Relaxed structures from a DFT study of these cases:
- Hf(NO3)4 adsorbed on a full inhibitor layer of acetylacetone (enol) (bound by Hacac + NH2* → C5H7O2* + NH3; 3.4 per nm²) on amorphous Si3N4 with 4.3 NH2 and 4.3 NH per nm²
- the reaction [C5H7O2]* + Hf(NO3)4 → NO3* + [C5H7O2]Hf(NO3)3 at a full inhibitor layer of acetylacetone (enol) (bound by Hacac + NH2* → C5H7O2* + NH3; 3.4 per nm²) on amorphous Si3N4 with 4.3 NH2 and 4.3 NH per nm²
- the reaction N-H* + Hf(NO3)4 → N-Hf(NO3)3* + HNO3 at a full inhibitor layer of acetylacetone (enol) (bound by Hacac + NH2* → C5H7O2* + NH3; 3.4 per nm²) on amorphous Si3N4 with 4.3 NH2 and 4.3 NH per nm²
- Hf(NO3)4 adsorbed on a full inhibitor layer of acetylacetone (enol) (bound by Hacac + NH2* → C5H7O2* + NH3; 3.4 per nm²), less one molecule per cell, on amorphous Si3N4 with 4.3 NH2 and 4.3 NH per nm²
- the reaction N-H* + Hf(NO3)4 → N-Hf(NO3)3* + HNO3 at a full inhibitor layer of acetylacetone (enol) (bound by Hacac + NH2* → C5H7O2* + NH3; 3.4 per nm²), less one molecule per cell, on amorphous Si3N4 with 4.3 NH2 and 4.3 NH per nm²
- the reaction [C5H7O2]* + Hf(NO3)4 → NO3* + [C5H7O2]Hf(NO3)3 at a full inhibitor layer of acetylacetone (enol) (bound by Hacac + NH2* → C5H7O2* + NH3; 3.4 per nm²), less one molecule per cell, on amorphous Si3N4 with 4.3 NH2 and 4.3 NH per nm²

They can include metastable forms and reference structures, such as a clean host or a free molecule. Learned potentials proposed many of the starting structures, and made any amorphous part.

A slab (C15H43N43O6Si31), relaxed in r2SCAN+rVV10 with the first 39 atoms held:
138
Lattice="10.7284 0 0 0.5929 10.8538 0 0 0 27.5" pbc="T T F"
H 2.188 4.547 6
H 5.754 2.33 6.18
H 10.494 4.261 6.169
H 3.997 7.335 6.398
H 6.981 8.052 6.417
H 3.483 2.948 6.589
H 6.258 10.457 6.727
H 5.228 4.859 6.786
Si 1.007 4.577 6.898
H 1.956 8.568 7.009
H 10.335 1.802 7.178
N 3.734 6.919 7.282
Si 5.192 1.868 7.478
N 3.711 2.662 7.536
N 8.811 6.255 7.483
H 2.967 10.382 7.474
N 5.474 0.144 7.553
H 8.732 0.884 7.605
H 11.187 8.916 7.608
N 0.959 6.191 7.706
Si 7.428 7.49 7.714
N 8.138 0.096 7.828
Si 4.791 5.75 7.882
Si 2.231 7.385 7.867
N 10.335 8.554 8.019
N 1.193 3.546 8.275
Si 10.277 6.88 8.401
N 3.258 10.443 8.433
Si 10.619 2.415 8.501
N 6.178 6.616 8.522
Si 6.697 0.455 8.707
N 6.376 2.136 8.839
Si 2.889 3.427 8.774
Si 9.291 9.658 8.783
Si 8.696 4.95 8.914
N 7.897 8.588 8.904
N 9.094 3.269 8.985
N 3.942 4.813 9.137
N 2.371 7.853 9.543
Si 2.258 0.795 9.614
N 0.538 1.132 9.552
Si 3.485 9.262 9.633
Si 7.5 3.027 9.841
N 9.794 5.967 9.79
N 7.275 4.741 9.894
N 3.066 2.267 10.004
N 4.981 8.632 10.006
Si 6.638 8.925 10.034
Si 6.424 6.2 10.213
N 7.108 10.533 10.34
N 9.651 10.51 10.313
Si 3.938 5.091 10.827
N 3.418 10.563 10.807
Si 10.53 0.257 10.892
Si 1.968 7.078 11.106
N 7.031 7.594 11.093
N 5.016 6.288 11.246
N 2.321 5.348 11.319
N 7.8 2.459 11.454
Si 10.034 5.756 11.453
Si 8.431 10.332 11.51
Si 3.673 2.445 11.618
N 4.656 3.785 11.591
Si 4.722 7.952 11.627
N 0.963 9.679 11.625
N 11.112 7.056 11.746
N 10.525 4.12 11.806
N 3.045 7.998 12.14
N 4.746 1.263 12.232
N 10.507 1.36 12.251
Si 9.439 2.764 12.298
Si 1.436 4.239 12.342
Si 4.381 10.705 12.257
Si 10.642 8.566 12.441
N 8.961 8.845 12.364
Si 6.473 1.753 12.543
H 5.151 3.979 12.459
N 8.733 6.032 12.541
Si 7.924 7.506 12.518
N 2.231 2.713 12.595
N 5.268 9.285 12.594
N 7.414 0.38 12.887
Si 2.141 9.358 12.853
Si 1.276 1.381 13.196
H 8.532 5.297 13.209
N 2.936 10.836 13.313
H 5.722 9.269 13.506
H 3.648 6.217 13.67
H 7.844 10.688 13.726
N 6.219 2.863 13.831
N 9.065 3.186 13.915
O 1.263 4.888 13.896
O 6.972 7.617 13.879
N 0.877 8.77 13.882
H 7.096 3.228 14.199
H 3.926 4.545 14.155
H 9.732 3.817 14.355
C 3.521 5.504 14.489
H 8.95 2.409 14.565
H 5.645 2.481 14.573
H 6.401 5.241 14.61
H 0.991 8.052 14.586
O 0.731 1.701 14.735
C 2.076 5.378 14.819
H 3.174 2.698 15.122
O 6.434 10.135 15.077
C 6.96 7.21 15.15
H 8.031 5.373 15.292
C 7.005 5.744 15.366
H 4.089 5.85 15.351
H 3.243 1.008 15.58
C 1.346 1.921 15.891
C 2.838 1.981 15.876
O 10.055 5.136 15.907
C 1.602 5.786 16.032
C 6.793 9.535 16.095
C 6.887 8.093 16.183
O 9.12 1.617 16.363
H 6.643 5.481 16.36
C 10.969 5.697 16.507
H 2.331 6.219 16.707
H 3.232 2.263 16.85
C 0.632 2.093 17.035
H 7.379 0.144 17.068
C 9.923 1.999 17.21
H 6.936 7.662 17.174
C 7.138 10.336 17.323
H 5.698 0.122 17.582
H 10.946 7.41 17.813
H 1.209 2.335 17.92
C 10.706 6.345 17.852
H 9.66 6.217 18.124
H 7.407 9.719 18.179
C 9.425 2.414 18.581
H 0.617 5.903 18.62
H 8.36 2.21 18.664
H 9.596 3.486 18.713
H 9.97 1.899 19.374

A slab (C15H43HfN47O18Si31), relaxed in r2SCAN+rVV10 with the first 39 atoms held:
155
Lattice="10.7284 0 0 0.5929 10.8538 0 0 0 30" pbc="T T F"
H 2.188 4.547 6
H 5.754 2.33 6.18
H 10.494 4.261 6.169
H 3.997 7.335 6.398
H 6.981 8.052 6.418
H 3.483 2.948 6.589
H 6.258 10.457 6.727
H 5.228 4.859 6.786
Si 1.007 4.577 6.898
H 1.956 8.568 7.009
H 10.335 1.802 7.178
N 3.734 6.919 7.282
Si 5.192 1.868 7.478
N 3.711 2.662 7.536
N 8.811 6.255 7.483
H 2.967 10.382 7.474
N 5.474 0.144 7.553
H 8.732 0.884 7.606
H 11.187 8.916 7.608
N 0.959 6.191 7.706
Si 7.428 7.49 7.714
N 8.138 0.096 7.828
Si 4.791 5.75 7.882
Si 2.231 7.385 7.867
N 10.335 8.554 8.019
N 1.193 3.546 8.275
Si 10.277 6.88 8.401
N 3.258 10.443 8.433
Si 10.619 2.415 8.501
N 6.178 6.616 8.522
Si 6.697 0.455 8.707
N 6.376 2.136 8.839
Si 2.889 3.427 8.774
Si 9.291 9.658 8.783
Si 8.696 4.95 8.914
N 7.897 8.588 8.904
N 9.094 3.269 8.985
N 3.942 4.813 9.137
N 2.371 7.853 9.543
Si 2.268 0.8 9.617
N 0.547 1.145 9.562
Si 3.488 9.262 9.632
Si 7.501 3.022 9.845
N 9.782 5.974 9.783
N 7.272 4.735 9.891
N 3.073 2.272 10.013
N 4.989 8.648 10.034
Si 6.649 8.915 10.042
Si 6.419 6.189 10.213
N 7.104 10.53 10.343
N 9.651 10.542 10.307
Si 3.932 5.087 10.829
N 3.436 10.562 10.802
Si 10.536 0.271 10.897
Si 1.969 7.07 11.104
N 7.045 7.574 11.092
N 4.998 6.296 11.217
N 2.315 5.344 11.318
Si 10.027 5.751 11.436
N 7.798 2.443 11.455
Si 8.431 10.362 11.501
Si 3.672 2.455 11.636
N 4.654 3.795 11.612
Si 4.7 7.941 11.63
N 0.977 9.679 11.587
N 11.109 7.056 11.719
N 10.516 4.109 11.765
N 3.037 7.992 12.149
N 4.745 1.262 12.249
N 10.508 1.355 12.284
Si 9.438 2.773 12.305
Si 1.416 4.243 12.339
N 8.967 8.878 12.33
Si 4.386 10.701 12.251
Si 10.644 8.573 12.394
H 5.147 4.01 12.479
N 8.721 6.016 12.519
Si 7.968 7.515 12.489
Si 6.475 1.772 12.569
N 2.229 2.728 12.61
N 5.279 9.262 12.634
Si 2.132 9.36 12.842
N 7.4 0.38 12.903
Si 1.285 1.394 13.222
N 2.934 10.834 13.291
H 8.96 5.67 13.448
H 5.428 9.124 13.63
H 7.869 10.662 13.727
N 6.222 2.872 13.839
O 1.138 4.929 13.847
N 0.852 8.785 13.841
N 9.073 3.141 13.925
O 6.181 5.831 14.027
H 3.547 6.21 13.993
O 7.293 7.75 14.064
H 7.064 3.309 14.207
H 9.539 3.945 14.334
H 3.698 4.514 14.409
H 5.543 2.64 14.547
H 9.158 2.401 14.61
H 0.956 8.102 14.579
N 6.668 6.685 14.725
O 0.835 1.729 14.8
C 3.293 5.467 14.758
C 1.812 5.413 14.879
H 3.459 2.417 15.164
O 9.618 5.784 15.249
H 3.298 0.679 15.257
H 9.935 10.493 15.292
H 9.32 8.816 15.364
H 3.771 5.747 15.695
C 3.058 1.604 15.779
C 1.583 1.786 15.91
O 6.673 6.762 15.922
O 2.823 9.123 15.863
C 9.518 9.723 15.937
C 1.151 5.873 15.98
C 10.443 5.981 16.147
H 7.965 1.359 16.197
O 4.991 9.098 16.159
N 3.777 9.26 16.571
C 8.276 10.153 16.621
C 7.306 0.637 16.652
O 9.552 2.686 16.661
H 10.271 9.463 16.69
H 3.527 1.617 16.757
H 1.77 6.197 16.807
C 1.05 2.029 17.137
H 6.886 3.152 17.123
O 7.609 9.224 17.218
H 5.116 2.948 17.28
C 6.234 1.125 17.395
H 9.002 6.895 17.437
C 10.423 2.406 17.481
C 9.948 6.362 17.518
C 6.092 2.591 17.612
O 3.699 9.567 17.811
O 5.353 0.369 17.958
H 1.751 1.975 17.96
H 9.758 5.435 18.071
H 10.674 6.945 18.085
O 4.785 7.18 18.14
Hf 5.853 9.159 18.233
H 6.129 2.782 18.687
N 5.746 6.522 18.687
O 5.717 5.346 18.875
C 10.114 2.462 18.959
O 6.739 7.273 19.013
H 9.152 2.944 19.121
H 10.073 1.443 19.356
H 0.167 2.984 19.515
O 7.175 9.783 19.951
O 5.063 9.486 20.222
N 6.2 9.816 20.776
O 6.292 10.116 21.922

A slab (C10H36N44O7Si31), relaxed in r2SCAN+rVV10 with the first 39 atoms held:
128
Lattice="10.7284 0 0 0.5929 10.8538 0 0 0 30" pbc="T T F"
H 2.188 4.547 6
H 5.754 2.33 6.18
H 10.494 4.261 6.169
H 3.997 7.335 6.398
H 6.981 8.052 6.417
H 3.483 2.948 6.589
H 6.258 10.457 6.727
H 5.228 4.859 6.786
Si 1.007 4.577 6.898
H 1.956 8.568 7.009
H 10.335 1.802 7.178
N 3.734 6.919 7.282
Si 5.192 1.868 7.478
N 3.711 2.662 7.536
N 8.811 6.255 7.483
H 2.967 10.382 7.474
N 5.474 0.144 7.553
H 8.732 0.884 7.606
H 11.187 8.916 7.608
N 0.959 6.191 7.706
Si 7.428 7.49 7.714
N 8.138 0.096 7.828
Si 4.791 5.75 7.882
Si 2.231 7.385 7.867
N 10.335 8.554 8.019
N 1.193 3.546 8.275
Si 10.277 6.88 8.401
N 3.258 10.443 8.433
Si 10.619 2.415 8.501
N 6.178 6.616 8.522
Si 6.697 0.455 8.707
N 6.376 2.136 8.839
Si 2.889 3.427 8.774
Si 9.291 9.658 8.783
Si 8.696 4.95 8.914
N 7.897 8.588 8.904
N 9.094 3.269 8.985
N 3.942 4.813 9.137
N 2.371 7.853 9.543
N 0.548 1.136 9.544
Si 2.266 0.797 9.614
Si 3.484 9.261 9.636
Si 7.497 3.027 9.848
N 9.781 5.982 9.787
N 7.273 4.744 9.89
N 3.069 2.271 10.01
N 4.984 8.635 9.996
Si 6.632 8.934 10.019
Si 6.413 6.195 10.217
N 7.104 10.536 10.345
N 9.652 10.533 10.292
Si 3.936 5.076 10.83
N 3.424 10.563 10.81
Si 10.533 0.264 10.874
Si 1.996 7.074 11.109
N 6.975 7.623 11.139
N 4.999 6.285 11.222
N 2.324 5.34 11.327
Si 10.043 5.753 11.437
N 7.788 2.453 11.458
Si 8.439 10.335 11.492
Si 3.663 2.443 11.634
N 4.649 3.78 11.616
Si 4.761 7.95 11.632
N 0.982 9.685 11.594
N 0.408 7.044 11.739
N 10.516 4.111 11.765
N 3.071 8.013 12.134
N 4.735 1.251 12.243
N 10.483 1.359 12.233
Si 9.429 2.777 12.286
Si 1.418 4.23 12.331
N 9.008 8.85 12.28
Si 4.359 10.7 12.278
Si 10.673 8.565 12.401
H 5.14 3.993 12.484
N 8.708 6.011 12.486
Si 7.988 7.52 12.486
Si 6.458 1.743 12.555
N 2.212 2.708 12.602
N 5.213 9.264 12.697
Si 2.146 9.361 12.839
N 7.281 0.275 12.881
H 6.14 9.466 13.05
Si 1.248 1.379 13.192
N 2.916 10.844 13.316
H 8.757 5.504 13.364
H 7.728 0.11 13.778
N 6.235 2.839 13.836
N 9.068 3.133 13.916
O 1.143 4.888 13.855
H 3.625 6.018 13.872
N 0.877 8.78 13.859
O 7.353 7.86 14.041
O 6.24 5.947 14.13
H 7.076 3.291 14.186
H 9.616 3.865 14.36
H 9.043 2.317 14.527
H 3.664 4.38 14.499
H 1.013 8.042 14.538
H 5.58 2.592 14.562
O 0.687 1.669 14.718
C 3.321 5.394 14.719
N 6.574 6.941 14.735
C 1.84 5.434 14.836
O 9.645 5.694 15.296
O 8.946 0.613 15.496
H 3.139 1.078 15.613
H 3.818 5.764 15.613
C 1.067 1.343 15.948
C 1.199 6.055 15.869
O 6.322 7.255 15.864
C 10.494 6.267 15.979
H 2.681 2.704 16.126
C 2.486 1.639 16.288
H 9.949 8.267 16.393
C 9.521 0.469 16.573
H 1.829 6.516 16.619
C 0.179 0.822 16.835
C 10.049 7.331 16.954
H 2.721 1.382 17.318
H 9.066 7.083 17.351
H 8.443 10.276 17.415
H 0.55 0.634 17.834
H 10.765 7.495 17.759
C 9.349 10.773 17.757
H 8.474 0.756 18.403
H 9.953 10.092 18.357

A molecule (C5H7HfN3O11), relaxed in r2SCAN+rVV10:
27
C5H7HfN3O11
C -0.261 3.299 0.624
C 0.111 1.892 0.297
O -0.837 1.038 0.372
C 1.423 1.566 -0.063
C 1.848 0.279 -0.381
C 3.262 0 -0.757
O 1.069 -0.744 -0.374
H -0.671 3.332 1.636
H -1.06 3.619 -0.048
H 0.58 3.982 0.546
H 2.152 2.362 -0.097
H 3.675 -0.736 -0.064
H 3.282 -0.457 -1.748
H 3.878 0.895 -0.752
Hf -0.918 -1.029 0.038
O -2.287 -1.124 1.728
N -1.376 -1.021 2.652
O -1.629 -1.018 3.814
O -0.195 -0.915 2.168
O -1.17 -0.194 -2.04
N -2.448 -0.226 -1.977
O -3.174 0.127 -2.851
O -2.882 -0.683 -0.839
O -0.448 -3.1 0.689
N -0.587 -3.623 -0.483
O -0.415 -4.774 -0.72
O -0.925 -2.748 -1.369
